Relaxed surfaces of Ga7Ti8Al2Li2Na (P4/nmm)

Miller indices refer to the conventional cell with roughly a = 4.0 Å, c = 43.4 Å. A slab's termination, or an adsorbate's site, needn't be the most stable one. Unless it was free, the lattice is the bulk crystal's, which may come from another functional.

A (001) slab (4 Al, 14 Ga, 4 Li, 2 Na and 16 Ti atoms), relaxed in r2SCAN+rVV10:
40
Lattice="3.9511 0 0 0 3.9511 0 0 0 55.6982" pbc="T T F"
Na 1.976 0 7.47
Li 0 0 10.164
Li 1.976 1.976 10.164
Ga 1.976 0 11.984
Ga 0 1.976 11.997
Ti 0 0 13.964
Ti 1.976 1.976 13.964
Ga 1.976 0 15.911
Ga 0 1.976 15.911
Ti 0 0 17.86
Ti 1.976 1.976 17.86
Al 1.976 0 19.911
Al 0 1.976 19.911
Ti 0 0 21.959
Ti 1.976 1.976 21.959
Ga 1.976 0 23.919
Ga 0 1.976 23.919
Ti 0 0 25.883
Ti 1.976 1.976 25.883
Ga 1.976 0 27.849
Ga 0 1.976 27.849
Ti 0 0 29.815
Ti 1.976 1.976 29.815
Ga 1.976 0 31.779
Ga 0 1.976 31.779
Ti 0 0 33.74
Ti 1.976 1.976 33.74
Al 1.976 0 35.788
Al 0 1.976 35.787
Ti 0 0 37.838
Ti 1.976 1.976 37.838
Ga 1.976 0 39.787
Ga 0 1.976 39.787
Ti 0 0 41.734
Ti 1.976 1.976 41.734
Ga 1.976 0 43.701
Ga 0 1.976 43.715
Li 0 0 45.534
Li 1.976 1.976 45.534
Na 0 1.976 48.228

A (102) slab (12 Al, 42 Ga, 12 Li, 6 Na and 48 Ti atoms), relaxed in r2SCAN+rVV10 with the first 78 atoms held:
120
Lattice="3.9511 0 0 0 44.137 0 0 0 30.8719" pbc="T T F"
Ti 0 4.384 11.632
Ga 1.976 26.416 11.625
Ga 0 38.5 11.817
Al 1.976 6.397 11.998
Ti 0 28.351 11.978
Ti 1.976 40.434 12.168
Ga 1.976 30.268 12.326
Ti 0 8.412 12.365
Ga 0 42.369 12.521
Ga 1.976 10.333 12.715
Na 0 21.552 12.748
Ti 0 32.188 12.676
Ti 1.976 0.166 12.873
Al 1.976 34.203 13.042
Ti 0 12.249 13.063
Ga 0 2.1 13.224
Li 1.976 24.258 13.241
Ga 1.976 14.199 13.418
Ti 0 36.216 13.409
Ti 1.976 4.03 13.576
Ga 0 26.047 13.566
Li 0 15.988 13.744
Ga 1.976 38.147 13.76
Al 0 6.044 13.942
Ti 1.976 27.997 13.921
Ti 0 40.08 14.112
Na 1.976 18.694 14.236
Ti 1.976 8.058 14.309
Ga 0 29.914 14.27
Ga 1.976 42.015 14.464
Ti 1.976 31.835 14.62
Ga 0 9.979 14.658
Ti 0 43.949 14.816
Ti 1.976 11.895 15.007
Al 0 33.849 14.986
Ga 1.976 1.746 15.168
Li 0 23.905 15.184
Ga 0 13.83 15.359
Ti 1.976 35.862 15.353
Ti 0 3.677 15.519
Ga 1.976 25.709 15.513
Li 1.976 15.634 15.687
Ga 0 37.793 15.704
Al 1.976 5.69 15.886
Ti 0 27.644 15.865
Ti 1.976 39.727 16.056
Ga 1.976 29.56 16.214
Ti 0 7.704 16.252
Ga 0 41.661 16.408
Ga 1.976 9.625 16.602
Na 0 20.845 16.636
Ti 0 31.481 16.563
Ti 1.976 43.596 16.76
Al 1.976 33.495 16.93
Ti 0 11.542 16.951
Ga 0 1.392 17.112
Li 1.976 23.551 17.128
Ga 1.976 13.492 17.306
Ti 0 35.509 17.296
Ti 1.976 3.323 17.463
Ga 0 25.34 17.454
Li 0 15.28 17.631
Ga 1.976 37.439 17.647
Al 0 5.336 17.829
Ti 1.976 27.29 17.809
Ti 0 39.373 17.999
Na 1.976 17.987 18.124
Ti 1.976 7.351 18.196
Ga 0 29.206 18.157
Ga 1.976 41.307 18.351
Ga 0 9.271 18.546
Ti 1.976 31.127 18.507
Ti 0 43.242 18.703
Ti 1.976 11.188 18.894
Al 0 33.142 18.873
Ga 1.976 1.039 19.055
Ga 0 13.123 19.246
Ti 1.976 35.155 19.24
Li 0 25.862 6.998
Ga 1.976 27.41 7.733
Ti 0 29.212 8.115
Ga 1.976 31.08 8.386
Ti 0 32.925 8.796
Na 0 22.464 8.879
Li 1.976 25.095 9.23
Al 1.976 34.936 9.169
Ti 0 36.957 9.548
Ga 0 26.867 9.589
Ga 1.976 38.867 9.847
Ti 1.976 28.773 10.068
Ti 0 40.791 10.239
Ga 0 30.676 10.368
Ga 1.976 42.728 10.548
Ti 1.976 32.572 10.759
Ti 0 0.514 10.94
Al 0 34.583 11.054
Ga 1.976 2.46 11.248
Li 0 24.675 11.251
Ti 1.976 36.566 11.487
Ti 0 2.973 19.385
Li 1.976 14.864 19.621
Ga 0 37.079 19.624
Al 1.976 4.956 19.818
Ti 1.976 39.025 19.932
Ti 0 6.967 20.113
Ga 0 40.948 20.324
Ga 1.976 8.863 20.504
Ti 1.976 42.885 20.633
Ti 0 10.766 20.804
Ga 0 0.672 21.025
Ti 1.976 2.582 21.324
Ga 1.976 12.672 21.283
Li 0 14.444 21.642
Al 0 4.603 21.703
Na 1.976 17.075 21.993
Ti 1.976 6.614 22.076
Ga 0 8.459 22.485
Ti 1.976 10.327 22.757
Ga 0 12.129 23.139
Li 1.976 13.676 23.873

A (101) slab (12 Al, 42 Ga, 12 Li, 6 Na and 48 Ti atoms), relaxed in r2SCAN+rVV10 with the first 48 atoms held:
120
Lattice="3.9511 0 0 0 43.6032 0 0 0 27.8628" pbc="T T F"
Al 0 7.371 11.7
Ti 0 29.056 11.689
Ti 1.976 9.41 11.885
Ga 1.976 30.996 11.866
Ti 0 32.94 12.043
Ga 0 11.354 12.062
Ti 1.976 13.294 12.239
Al 1.976 34.979 12.228
Ga 0 15.253 12.417
Ti 0 37.017 12.414
Li 1.976 17.079 12.583
Ga 1.976 38.972 12.591
Ti 0 40.929 12.769
Ga 1.976 42.887 12.948
Ti 0 1.242 13.126
Na 0 22.353 13.063
Ga 1.976 3.199 13.304
Li 1.976 25.092 13.312
Ti 0 5.154 13.482
Ga 0 26.903 13.477
Al 1.976 7.192 13.667
Ti 1.976 28.877 13.657
Ga 0 30.817 13.833
Ti 0 9.231 13.853
Ga 1.976 11.175 14.03
Ti 1.976 32.761 14.01
Ti 0 13.115 14.206
Al 0 34.801 14.196
Ga 1.976 15.089 14.386
Ti 1.976 36.838 14.381
Li 0 16.9 14.55
Ga 0 38.793 14.559
Ti 1.976 40.75 14.737
Na 1.976 19.639 14.8
Ga 0 42.708 14.915
Ti 1.976 1.063 15.093
Ga 0 3.02 15.271
Li 0 24.913 15.28
Ti 1.976 4.975 15.449
Ga 1.976 26.739 15.446
Al 0 7.013 15.635
Ti 0 28.698 15.624
Ti 1.976 9.052 15.82
Ga 1.976 30.638 15.801
Ga 0 10.996 15.997
Ti 0 32.582 15.977
Ti 1.976 12.936 16.174
Al 1.976 34.621 16.163
Li 0 26.174 6.905
Ga 1.976 27.761 7.525
Ti 0 29.594 7.75
Ga 1.976 31.471 7.856
Ti 0 33.337 8.11
Al 1.976 35.366 8.303
Ti 0 37.408 8.491
Ga 1.976 39.348 8.619
Ti 0 41.298 8.84
Ga 1.976 43.251 8.978
Ti 0 1.595 9.196
Na 0 22.773 9.211
Li 1.976 25.566 9.2
Ga 1.976 3.557 9.335
Ga 0 27.376 9.417
Ti 0 5.496 9.571
Ti 1.976 29.324 9.735
Al 1.976 7.541 9.764
Ti 0 9.595 9.935
Ga 0 31.236 9.877
Ga 1.976 11.509 10.036
Ti 1.976 33.149 10.098
Li 0 16.951 10.152
Al 0 35.183 10.213
Ti 0 13.417 10.295
Ga 1.976 15.277 10.435
Ti 1.976 37.202 10.465
Ga 0 39.166 10.576
Ti 1.976 41.11 10.825
Ga 0 43.073 10.929
Na 1.976 19.852 10.963
Ti 1.976 1.418 11.181
Ga 0 3.377 11.288
Li 0 25.344 11.28
Ga 1.976 27.108 11.443
Ti 1.976 5.329 11.537
Ti 0 36.663 16.326
Ga 0 14.884 16.42
Li 1.976 16.648 16.583
Ga 1.976 38.615 16.575
Ti 0 40.574 16.682
Na 0 22.14 16.899
Ga 1.976 42.523 16.934
Ti 0 0.882 17.038
Ga 1.976 2.826 17.287
Ti 0 4.79 17.398
Ga 0 26.715 17.427
Al 1.976 6.809 17.649
Ti 1.976 28.575 17.567
Li 1.976 25.041 17.711
Ti 0 8.843 17.765
Ga 0 30.483 17.827
Ti 1.976 32.398 17.927
Ga 1.976 10.756 17.985
Ti 0 12.668 18.128
Al 0 34.451 18.098
Ti 1.976 36.496 18.292
Ga 1.976 14.616 18.446
Ga 0 38.435 18.528
Li 0 16.426 18.663
Na 1.976 19.219 18.652
Ti 1.976 40.397 18.667
Ga 0 42.344 18.885
Ti 1.976 0.695 19.023
Ga 0 2.644 19.244
Ti 1.976 4.584 19.372
Al 0 6.626 19.559
Ti 1.976 8.655 19.753
Ga 0 10.521 20.007
Ti 1.976 12.398 20.113
Ga 0 14.231 20.338
Li 1.976 15.818 20.958

A (112) slab (16 Al, 56 Ga, 16 Li, 8 Na and 64 Ti atoms), relaxed in r2SCAN+rVV10:
160
Lattice="5.5877 0 0 0 43.7819 0 0 0 25.6272" pbc="T T F"
Na 1.397 17.808 6.808
Ga 1.397 11.411 7.533
Ga 4.191 11.415 7.53
Li 2.797 26.198 7.583
Li 5.584 26.198 7.583
Ti 0 1.537 7.671
Ti 2.794 1.537 7.671
Al 1.397 35.503 7.68
Al 4.191 35.503 7.68
Ga 4.191 15.15 7.989
Ti 0 5.388 8.139
Ti 2.794 5.388 8.139
Ga 1.397 15.183 8.054
Ga 1.397 39.391 8.201
Ga 4.191 39.391 8.201
Ti 0 29.57 8.365
Ti 2.793 29.57 8.365
Ga 1.397 43.187 8.522
Ga 4.191 43.187 8.523
Ti 0 9.427 8.608
Ti 2.794 9.427 8.608
Na 4.191 22.923 8.722
Ti 0 33.42 8.774
Ti 2.794 33.42 8.774
Ga 1.397 3.312 9.12
Ga 4.191 3.312 9.12
Ti 0 13.154 9.098
Ti 2.794 13.154 9.098
Ga 1.397 27.483 9.283
Ga 4.191 27.485 9.289
Ti 0 37.351 9.254
Ti 2.794 37.351 9.254
Li 2.798 16.951 9.564
Li 5.583 16.951 9.564
Al 1.397 7.218 9.652
Al 4.191 7.218 9.652
Ti 0 41.132 9.707
Ti 2.794 41.132 9.707
Ga 1.397 31.315 9.814
Ga 4.191 31.316 9.815
Ti 0 1.188 10.292
Ti 2.794 1.188 10.292
Ga 1.397 11.112 10.274
Ga 4.191 11.112 10.274
Li 0.005 25.417 10.377
Li 2.788 25.417 10.377
Al 1.397 35.188 10.4
Al 4.191 35.188 10.4
Ti 0 5.039 10.795
Ti 2.794 5.039 10.795
Ga 1.397 14.99 10.76
Ga 4.191 14.992 10.759
Ga 1.397 39.076 10.934
Ga 4.191 39.076 10.935
Ti 0.001 29.169 10.995
Ti 2.793 29.169 10.995
Na 4.191 19.664 11.267
Ti 0 8.992 11.36
Ti 2.794 8.992 11.36
Ga 1.397 42.864 11.388
Ga 4.191 42.864 11.388
Na 1.397 22.335 11.488
Ti 0 33.002 11.523
Ti 2.794 33.002 11.523
Ga 1.397 2.929 11.917
Ga 4.191 2.929 11.917
Ti 0.001 12.868 11.927
Ti 2.793 12.868 11.927
Ga 1.397 26.957 12.078
Ga 4.191 26.967 12.08
Ti 0 36.967 12.09
Ti 2.794 36.967 12.09
Al 1.397 6.835 12.449
Al 4.191 6.835 12.449
Li 2.798 16.664 12.392
Li 5.583 16.664 12.392
Ga 1.397 30.904 12.624
Ga 4.191 30.903 12.624
Ti 0 40.826 12.598
Ti 2.794 40.826 12.598
Ti 0 0.816 13.029
Ti 2.794 0.816 13.029
Ga 1.397 10.739 13.003
Ga 4.191 10.739 13.003
Li 2.798 24.979 13.235
Li 5.583 24.979 13.235
Al 1.397 34.807 13.178
Al 4.191 34.807 13.178
Ti 0 4.675 13.538
Ti 2.794 4.675 13.538
Ga 1.397 14.685 13.549
Ga 4.191 14.675 13.547
Ti 0.001 28.774 13.7
Ti 2.793 28.774 13.7
Ga 1.397 38.714 13.711
Ga 4.191 38.714 13.71
Ti 0 8.64 14.104
Ti 2.794 8.64 14.104
Na 1.397 19.308 14.139
Ga 1.397 42.56 14.239
Ga 4.191 42.56 14.239
Ti 0 32.65 14.268
Ti 2.794 32.65 14.268
Na 4.191 21.978 14.36
Ti 0.001 12.473 14.632
Ti 2.793 12.473 14.632
Ga 1.397 2.566 14.693
Ga 4.191 2.566 14.693
Ti 0 36.604 14.833
Ti 2.794 36.604 14.833
Ga 1.397 26.652 14.868
Ga 4.191 26.651 14.868
Al 1.397 6.455 15.227
Al 4.191 6.455 15.227
Li 0.005 16.226 15.25
Li 2.788 16.226 15.25
Ti 0 40.455 15.335
Ti 2.794 40.455 15.335
Ga 1.397 30.531 15.353
Ga 4.191 30.531 15.354
Ga 1.397 10.328 15.813
Ga 4.191 10.326 15.812
Ti 0 0.51 15.92
Ti 2.794 0.51 15.92
Al 1.397 34.424 15.975
Al 4.191 34.424 15.975
Li 2.798 24.691 16.064
Li 5.583 24.691 16.064
Ga 1.397 14.16 16.344
Ga 4.191 14.157 16.338
Ti 0 4.292 16.374
Ti 2.794 4.292 16.374
Ti 0 28.488 16.529
Ti 2.794 28.488 16.529
Ga 1.397 38.331 16.507
Ga 4.191 38.331 16.507
Ti 0 8.223 16.854
Ti 2.794 8.223 16.854
Na 4.191 18.72 16.905
Ti 0 32.216 17.02
Ti 2.794 32.216 17.02
Ga 1.397 42.237 17.105
Ga 4.191 42.237 17.105
Ti 0 12.073 17.263
Ti 2.793 12.073 17.263
Ga 1.397 2.252 17.426
Ga 4.191 2.252 17.426
Ti 0 36.254 17.488
Ti 2.794 36.254 17.488
Ga 1.397 26.46 17.574
Ga 4.191 26.492 17.638
Al 1.397 6.139 17.947
Al 4.191 6.139 17.947
Li 2.797 15.444 18.045
Li 5.584 15.444 18.045
Ti 0 40.106 17.956
Ti 2.794 40.106 17.956
Ga 1.397 30.231 18.095
Ga 4.191 30.227 18.097
Na 1.397 23.835 18.82

A (116) slab (16 Al, 56 Ga, 16 Li, 8 Na and 64 Ti atoms), relaxed in r2SCAN+rVV10 with the first 58 atoms held:
160
Lattice="5.5877 0 0 0 46.5471 0 0 0 25.0997" pbc="T T F"
Ti 0 42.7 10.611
Ti 2.794 42.7 10.611
Ti 0 4.492 10.836
Ti 2.794 4.492 10.836
Ga 1.397 31.886 10.929
Ga 4.191 31.887 10.929
Ti 0 12.956 11.108
Ti 2.794 12.956 11.108
Ga 1.397 40.364 11.207
Ga 4.191 40.364 11.207
Ga 1.397 2.159 11.432
Ga 4.191 2.159 11.432
Ti 0 29.566 11.531
Ti 2.794 29.566 11.531
Ga 1.397 10.636 11.71
Ga 4.191 10.636 11.71
Ti 0 38.03 11.803
Ti 2.794 38.03 11.803
Ti 0 46.369 12.028
Ti 2.794 46.369 12.028
Ga 1.397 27.228 12.126
Ga 4.191 27.214 12.12
Na 4.191 19.571 12.164
Ti 0 8.312 12.31
Ti 2.794 8.312 12.31
Al 1.397 35.618 12.37
Al 4.191 35.618 12.37
Li 0 16.502 12.477
Li 2.794 16.502 12.477
Ga 1.397 44.032 12.623
Ga 4.191 44.032 12.623
Li 0 25.015 12.769
Li 2.794 25.015 12.769
Al 1.397 5.899 12.876
Al 4.191 5.898 12.876
Ti 0 33.205 12.935
Ti 2.794 33.205 12.935
Ga 1.397 14.302 13.125
Ga 4.191 14.288 13.12
Na 1.397 21.946 13.081
Ti 0 41.694 13.218
Ti 2.794 41.694 13.218
Ti 0 3.486 13.442
Ti 2.794 3.486 13.442
Ga 1.397 30.88 13.535
Ga 4.191 30.88 13.535
Ti 0 11.95 13.715
Ti 2.794 11.95 13.715
Ga 1.397 39.358 13.813
Ga 4.191 39.358 13.813
Ga 1.397 1.153 14.039
Ga 4.191 1.152 14.039
Ti 0 28.56 14.137
Ti 2.794 28.56 14.137
Ga 1.397 9.63 14.316
Ga 4.191 9.63 14.317
Ti 0 37.024 14.41
Ti 2.794 37.024 14.41
Li 0.001 27.645 7.5
Li 2.793 27.645 7.5
Ga 1.397 45.91 7.476
Ga 4.191 45.91 7.476
Al 1.397 7.813 7.726
Al 4.191 7.813 7.726
Ga 4.191 15.969 7.748
Ga 1.397 16.029 7.795
Ti 0 35.18 7.894
Ti 2.794 35.18 7.894
Na 1.397 24.242 7.953
Ti 0 43.703 8.1
Ti 2.794 43.703 8.1
Ga 1.397 32.886 8.226
Ga 4.191 32.885 8.225
Ti 0 5.504 8.33
Ti 2.794 5.504 8.33
Ga 1.397 41.306 8.492
Ga 4.191 41.306 8.492
Ti 0.001 13.892 8.601
Ti 2.793 13.892 8.601
Ga 1.397 3.135 8.713
Ga 4.191 3.135 8.712
Ti 2.795 30.662 8.941
Ti 5.587 30.662 8.941
Ga 1.397 11.571 8.989
Ga 4.191 11.569 8.987
Ti 0 39.055 9.211
Ti 2.794 39.055 9.211
Ti 0 0.831 9.351
Ti 2.794 0.831 9.351
Na 1.397 20.335 9.374
Ga 1.397 28.401 9.48
Ga 4.191 28.405 9.477
Ti 0 9.308 9.658
Ti 2.794 9.308 9.658
Li 2.806 17.379 9.704
Li 5.576 17.379 9.704
Al 1.397 36.65 9.762
Al 4.191 36.65 9.762
Ga 1.397 45.043 10.039
Ga 4.191 45.043 10.039
Li 2.803 26.167 10.096
Li 5.578 26.167 10.096
Al 1.397 6.909 10.284
Al 4.191 6.909 10.284
Na 4.191 22.971 10.394
Ti 0 34.221 10.351
Ti 2.794 34.221 10.351
Ga 1.397 15.263 10.516
Ga 4.191 15.275 10.517
Ti 0 45.37 14.6
Ti 2.794 45.37 14.6
Ga 1.397 26.242 14.73
Ga 4.191 26.254 14.731
Ti 0 7.298 14.895
Ti 2.794 7.298 14.895
Na 1.397 18.542 14.851
Al 1.397 34.615 14.965
Al 4.191 34.616 14.965
Li 0.009 15.349 15.149
Li 2.785 15.349 15.149
Ga 1.397 42.992 15.287
Ga 4.191 42.992 15.287
Al 1.397 4.874 15.477
Al 4.191 4.874 15.477
Li 0.012 24.139 15.545
Li 2.782 24.139 15.545
Ti 0 32.215 15.59
Ti 2.794 32.215 15.59
Ga 1.397 13.111 15.768
Ga 4.191 13.115 15.766
Ti 0 40.671 15.795
Ti 2.794 40.671 15.795
Na 4.191 21.178 15.859
Ti 0 2.472 16.02
Ti 2.794 2.472 16.02
Ti 0.001 10.854 16.305
Ti 2.793 10.854 16.305
Ga 4.191 29.949 16.255
Ga 1.397 29.951 16.256
Ga 1.397 38.427 16.524
Ga 4.191 38.427 16.524
Ti 2.795 27.627 16.644
Ti 5.587 27.627 16.644
Ga 1.397 0.226 16.706
Ga 4.191 0.226 16.706
Ti 0 36.031 16.919
Ti 2.794 36.031 16.919
Ga 1.397 8.633 17.024
Ga 4.191 8.632 17.022
Ti 0 44.475 17.056
Ti 2.794 44.475 17.056
Ti 0 6.338 17.349
Ti 2.794 6.338 17.349
Na 4.191 17.277 17.289
Ga 4.191 25.492 17.454
Ga 1.397 25.552 17.499
Al 1.397 33.719 17.52
Al 4.191 33.719 17.52
Li 2.794 13.871 17.744
Li 5.587 13.871 17.744

A (116) slab (16 Al, 56 Ga, 16 Li, 8 Na and 64 Ti atoms), relaxed in r2SCAN+rVV10 with the first 58 atoms held:
160
Lattice="5.5877 0 0 0 46.5471 0 0 0 25.2455" pbc="T T F"
Ti 0 39.682 10.757
Ti 2.794 39.682 10.757
Ti 0 1.474 10.982
Ti 2.794 1.474 10.982
Ga 1.397 28.868 11.075
Ga 4.191 28.868 11.075
Ti 0 9.938 11.254
Ti 2.794 9.938 11.254
Ga 1.397 37.345 11.353
Ga 4.191 37.345 11.353
Ga 1.397 45.687 11.578
Ga 4.191 45.687 11.578
Ti 0 26.548 11.677
Ti 2.794 26.548 11.677
Ga 1.397 7.617 11.856
Ga 4.191 7.618 11.856
Ti 0 35.012 11.949
Ti 2.794 35.012 11.949
Ti 0 43.351 12.173
Ti 2.794 43.351 12.173
Na 1.397 16.552 12.31
Ga 1.397 24.196 12.266
Ga 4.191 24.21 12.271
Ti 0 5.293 12.456
Ti 2.794 5.293 12.456
Al 1.397 32.599 12.515
Al 4.191 32.6 12.515
Li 0 13.483 12.623
Li 2.794 13.483 12.623
Ga 1.397 41.013 12.769
Ga 4.191 41.013 12.769
Li 0 21.996 12.914
Li 2.794 21.996 12.914
Al 1.397 2.88 13.022
Al 4.191 2.88 13.022
Ti 0 30.186 13.081
Ti 2.794 30.186 13.081
Na 4.191 18.927 13.227
Ga 1.397 11.27 13.266
Ga 4.191 11.284 13.271
Ti 0 38.676 13.364
Ti 2.794 38.676 13.364
Ti 0 0.468 13.588
Ti 2.794 0.468 13.588
Ga 1.397 27.862 13.681
Ga 4.191 27.862 13.681
Ti 0 8.932 13.861
Ti 2.794 8.932 13.861
Ga 1.397 36.339 13.959
Ga 4.191 36.339 13.959
Ga 1.397 44.681 14.184
Ga 4.191 44.681 14.184
Ti 0 25.542 14.283
Ti 2.794 25.542 14.283
Ga 1.397 6.612 14.462
Ga 4.191 6.611 14.462
Ti 0 34.005 14.555
Ti 2.794 34.005 14.555
Li 0.128 15.206 7.283
Li 5.554 25.107 7.476
Ga 1.397 42.89 7.621
Ga 4.191 42.89 7.621
Li 2.749 24.138 7.796
Al 1.398 4.787 7.872
Al 4.192 4.787 7.873
Ga 1.41 12.918 7.894
Ga 4.196 12.97 7.922
Ti 2.793 32.168 8.041
Ti 5.587 32.167 8.038
Na 4.368 21.044 8.206
Ti 0 40.683 8.246
Ti 2.794 40.683 8.246
Ga 1.398 29.873 8.362
Ga 4.187 29.874 8.363
Ti 0.001 2.48 8.475
Ti 2.794 2.48 8.476
Ga 1.397 38.286 8.637
Ga 4.191 38.287 8.637
Ti 0.005 10.811 8.728
Ti 2.798 10.822 8.725
Ga 1.397 0.114 8.861
Ga 4.191 0.114 8.861
Ga 1.402 8.528 9.15
Ga 4.19 8.529 9.15
Ti 2.792 27.644 9.061
Ti 5.586 27.671 9.119
Ti 0 36.036 9.357
Ti 2.794 36.036 9.357
Ti 0 44.358 9.497
Ti 2.794 44.358 9.497
Ga 1.406 25.389 9.596
Ga 4.167 25.38 9.599
Li 2.771 14.435 9.733
Ti 0.001 6.274 9.806
Ti 2.795 6.272 9.809
Na 4.21 17.431 9.812
Al 1.396 33.632 9.91
Al 4.191 33.632 9.91
Li 5.58 14.372 9.95
Li 0.018 23.183 10.18
Ga 1.397 42.023 10.185
Ga 4.191 42.023 10.185
Li 2.801 23.098 10.327
Al 1.397 3.885 10.432
Al 4.192 3.885 10.432
Na 1.456 19.947 10.55
Ti 0 31.202 10.494
Ti 2.794 31.204 10.496
Ga 1.405 12.268 10.628
Ga 4.181 12.256 10.624
Ti 0 42.35 14.745
Ti 2.794 42.351 14.745
Ga 1.396 23.232 14.876
Ga 4.191 23.221 14.875
Ti 0 4.279 15.039
Ti 2.794 4.277 15.04
Na 4.176 15.529 14.975
Al 1.397 31.597 15.111
Al 4.19 31.597 15.111
Li 2.804 12.296 15.269
Li 5.574 12.325 15.269
Ga 1.397 39.974 15.433
Ga 4.191 39.974 15.433
Al 1.397 1.856 15.625
Al 4.191 1.856 15.625
Li 2.804 21.115 15.686
Li 5.576 21.119 15.688
Ti 0 29.198 15.735
Ti 2.794 29.198 15.737
Ti 0 37.653 15.94
Ti 2.794 37.654 15.94
Ga 1.36 10.115 15.981
Ga 4.229 10.089 15.96
Na 1.379 18.156 16.077
Ti 0 46.002 16.166
Ti 2.794 46.001 16.165
Ti 2.794 7.841 16.416
Ga 1.397 26.93 16.399
Ga 4.191 26.931 16.4
Ti 0.002 7.841 16.461
Ga 1.397 35.409 16.67
Ga 4.191 35.409 16.67
Ti 0.001 24.608 16.793
Ti 2.793 24.609 16.788
Ga 1.397 43.755 16.851
Ga 4.191 43.755 16.851
Ti 0 33.013 17.064
Ti 2.794 33.013 17.065
Ga 1.402 5.622 17.169
Ga 4.187 5.622 17.17
Ti 0 41.458 17.202
Ti 2.794 41.458 17.202
Na 1.398 14.28 17.289
Ti 0 3.329 17.494
Ti 2.794 3.325 17.497
Ga 1.398 22.468 17.594
Ga 4.189 22.529 17.639
Al 1.397 30.702 17.666
Al 4.191 30.702 17.666
Li 2.825 10.55 18.066

A (116) slab (16 Al, 56 Ga, 16 Li, 8 Na and 64 Ti atoms), relaxed in r2SCAN+rVV10 with the first 64 atoms held:
160
Lattice="5.5877 0 0 0 46.5471 0 0 0 25.0201" pbc="T T F"
Ti 0 46.369 10.612
Ti 2.794 46.369 10.612
Na 4.191 19.571 10.749
Ga 1.397 27.228 10.71
Ga 4.191 27.214 10.704
Ti 0 8.312 10.894
Ti 2.794 8.312 10.894
Al 1.397 35.618 10.954
Al 4.191 35.618 10.954
Li 0 16.502 11.061
Li 2.794 16.502 11.061
Ga 1.397 44.032 11.207
Ga 4.191 44.032 11.207
Li 0 25.015 11.353
Li 2.794 25.015 11.353
Al 1.397 5.899 11.46
Al 4.191 5.898 11.46
Ti 0 33.205 11.519
Ti 2.794 33.205 11.519
Ga 1.397 14.302 11.709
Ga 4.191 14.288 11.704
Na 1.397 21.946 11.665
Ti 0 41.694 11.802
Ti 2.794 41.694 11.802
Ti 0 3.486 12.026
Ti 2.794 3.486 12.026
Ga 1.397 30.88 12.12
Ga 4.191 30.88 12.12
Ti 0 11.95 12.299
Ti 2.794 11.95 12.299
Ga 1.397 39.358 12.397
Ga 4.191 39.358 12.397
Ga 1.397 1.153 12.623
Ga 4.191 1.152 12.623
Ti 0 28.56 12.721
Ti 2.794 28.56 12.721
Ga 1.397 9.63 12.901
Ga 4.191 9.63 12.901
Ti 0 37.024 12.994
Ti 2.794 37.024 12.994
Ti 0 45.363 13.218
Ti 2.794 45.363 13.218
Ga 1.397 26.208 13.311
Ga 4.191 26.222 13.316
Na 1.397 18.565 13.355
Ti 0 7.305 13.501
Ti 2.794 7.305 13.501
Al 1.397 34.612 13.56
Al 4.191 34.612 13.56
Li 0 15.495 13.667
Li 2.794 15.495 13.667
Ga 1.397 43.026 13.813
Ga 4.191 43.026 13.813
Li 0 24.009 13.959
Li 2.794 24.009 13.959
Al 1.397 4.892 14.066
Al 4.191 4.892 14.067
Ti 0 32.199 14.126
Ti 2.794 32.199 14.126
Ga 1.397 13.282 14.31
Ga 4.191 13.296 14.316
Na 4.191 20.939 14.272
Ti 0 40.688 14.408
Ti 2.794 40.688 14.408
Ga 1.397 3.032 7.479
Ga 4.191 3.032 7.479
Ga 1.397 11.535 7.749
Ti 0 30.539 7.675
Ti 2.794 30.539 7.675
Ga 4.191 11.534 7.752
Ti 0 38.969 7.949
Ti 2.794 38.969 7.949
Ti 0 0.82 8.096
Ti 2.794 0.82 8.096
Ga 1.397 28.328 8.112
Ga 4.191 28.328 8.108
Al 1.397 36.594 8.312
Al 4.191 36.594 8.312
Ti 0 9.344 8.372
Ti 2.794 9.344 8.372
Li 2.797 17.274 8.392
Li 5.585 17.274 8.392
Na 1.397 20.386 8.426
Ga 1.397 44.969 8.489
Ga 4.191 44.969 8.489
Li 0.007 26.125 8.707
Li 2.787 26.125 8.707
Al 1.397 6.874 8.78
Al 4.191 6.874 8.78
Ga 1.397 15.104 9.004
Ti 0 34.241 8.955
Ti 2.794 34.241 8.955
Ga 4.191 15.132 9.053
Na 4.191 22.88 9.235
Ti 0 42.73 9.223
Ti 2.794 42.73 9.223
Ti 0 4.465 9.368
Ti 2.794 4.465 9.368
Ga 1.397 31.953 9.474
Ga 4.191 31.953 9.473
Ti 0 12.903 9.67
Ti 2.794 12.903 9.67
Ga 1.397 40.411 9.739
Ga 4.191 40.411 9.739
Ga 1.397 2.153 10.041
Ga 4.191 2.153 10.041
Ti 2.795 29.613 10.169
Ti 5.587 29.613 10.169
Ga 1.397 10.619 10.327
Ga 4.191 10.619 10.327
Ti 0 38.03 10.408
Ti 2.794 38.03 10.408
Ti 0 2.48 14.612
Ti 2.794 2.48 14.612
Ga 1.397 29.891 14.693
Ga 4.191 29.891 14.693
Ti 2.795 10.897 14.852
Ti 5.587 10.897 14.852
Ga 1.397 38.357 14.979
Ga 4.191 38.357 14.979
Ga 1.397 0.099 15.281
Ga 4.191 0.099 15.281
Ti 0 27.607 15.35
Ti 2.794 27.607 15.35
Ga 1.397 8.557 15.546
Ga 4.191 8.557 15.547
Ti 0 36.045 15.652
Ti 2.794 36.045 15.652
Na 4.191 17.63 15.785
Ti 0 44.328 15.797
Ti 2.794 44.328 15.797
Ga 1.397 25.406 16.016
Ga 4.191 25.378 15.967
Ti 0 6.269 16.065
Ti 2.794 6.269 16.065
Al 1.397 33.636 16.24
Al 4.191 33.636 16.24
Li 0.007 14.385 16.314
Li 2.787 14.385 16.314
Ga 1.397 42.088 16.531
Ga 4.191 42.088 16.531
Na 1.397 20.124 16.594
Li 2.797 23.236 16.628
Li 5.585 23.236 16.628
Ti 0 31.166 16.648
Ti 2.794 31.166 16.648
Al 1.397 3.916 16.708
Al 4.191 3.916 16.708
Ga 1.397 12.182 16.909
Ga 4.191 12.182 16.912
Ti 0 39.69 16.924
Ti 2.794 39.69 16.924
Ti 0 1.541 17.071
Ti 2.794 1.541 17.071
Ti 0 9.971 17.346
Ti 2.794 9.971 17.346
Ga 1.397 28.975 17.271
Ga 4.191 28.976 17.268
Ga 1.397 37.479 17.542
Ga 4.191 37.478 17.541
